Relaxed surfaces of Ni5GeAs (P4/mmm)

Miller indices refer to the conventional cell with roughly a = 3.7 Å, c = 6.4 Å. A slab's termination, or an adsorbate's site, needn't be the most stable one. Unless it was free, the lattice is the bulk crystal's, which may come from another functional.

A (001) slab (4 As, 4 Ge and 20 Ni atoms), relaxed in RPBE:
28
Lattice="5.242 0 0 0 5.242 0 0 0 26.8853" pbc="T T F"
As 0 0 7.197
Ni 1.35 1.35 8.534
Ni 3.892 1.35 8.534
Ni 1.35 3.892 8.534
Ni 3.892 3.892 8.534
Ni 0 0 10.228
Ge 2.621 0 10.189
Ge 0 2.621 10.189
Ni 2.621 2.621 10.267
Ni 1.301 1.301 11.974
Ni 3.941 1.301 11.974
Ni 1.301 3.941 11.974
Ni 3.941 3.941 11.974
As 2.621 2.621 13.418
As 0 0 13.467
Ni 1.32 1.32 14.911
Ni 3.922 1.32 14.911
Ni 1.32 3.922 14.911
Ni 3.922 3.922 14.911
Ni 0 0 16.618
Ge 2.621 0 16.696
Ge 0 2.621 16.696
Ni 2.621 2.621 16.657
Ni 1.271 1.271 18.351
Ni 3.971 1.271 18.351
Ni 1.271 3.971 18.351
Ni 3.971 3.971 18.351
As 2.621 2.621 19.688

A (001) slab with H added as an adsorbate (4 As, 4 Ge, 1 H and 20 Ni atoms), relaxed in RPBE with the first 19 atoms held:
29
Lattice="5.242 0 0 0 5.242 0 0 0 26.8853" pbc="T T F"
As 0 0 5.947
Ni 1.35 1.35 7.284
Ni 3.892 1.35 7.284
Ni 1.35 3.892 7.284
Ni 3.892 3.892 7.284
Ge 2.621 0 8.939
Ge 0 2.621 8.939
Ni 0 0 8.978
Ni 2.621 2.621 9.017
Ni 1.301 1.301 10.724
Ni 3.941 1.301 10.724
Ni 1.301 3.941 10.724
Ni 3.941 3.941 10.724
As 0 0 12.217
As 2.621 2.621 12.168
Ni 1.32 1.32 13.661
Ni 3.922 1.32 13.661
Ni 1.32 3.922 13.661
Ni 3.922 3.922 13.661
Ni 0 0 15.358
Ge 2.621 0 15.435
Ge 0 2.621 15.435
Ni 2.621 2.621 15.414
Ni 1.279 1.279 17.124
Ni 3.963 1.279 17.124
Ni 1.279 3.963 17.124
Ni 3.963 3.963 17.124
H 0 0 17.482
As 2.621 2.621 18.486

A (001) slab with N added as an adsorbate (4 As, 4 Ge, 1 N and 20 Ni atoms), relaxed in RPBE with the first 19 atoms held:
29
Lattice="5.242 0 0 0 5.242 0 0 0 26.8853" pbc="T T F"
As 0 0 5.947
Ni 1.35 1.35 7.284
Ni 3.892 1.35 7.284
Ni 1.35 3.892 7.284
Ni 3.892 3.892 7.284
Ge 2.621 0 8.939
Ge 0 2.621 8.939
Ni 0 0 8.978
Ni 2.621 2.621 9.017
Ni 1.301 1.301 10.724
Ni 3.941 1.301 10.724
Ni 1.301 3.941 10.724
Ni 3.941 3.941 10.724
As 0 0 12.217
As 2.621 2.621 12.168
Ni 1.32 1.32 13.661
Ni 3.922 1.32 13.661
Ni 1.32 3.922 13.661
Ni 3.922 3.922 13.661
Ni 0 0 15.437
Ge 2.621 0 15.375
Ge 0 2.621 15.375
Ni 2.621 2.621 15.458
Ni 1.298 1.298 17.181
Ni 3.944 1.298 17.181
Ni 1.298 3.944 17.181
Ni 3.944 3.944 17.181
N 0 0 17.538
As 2.621 2.621 18.607
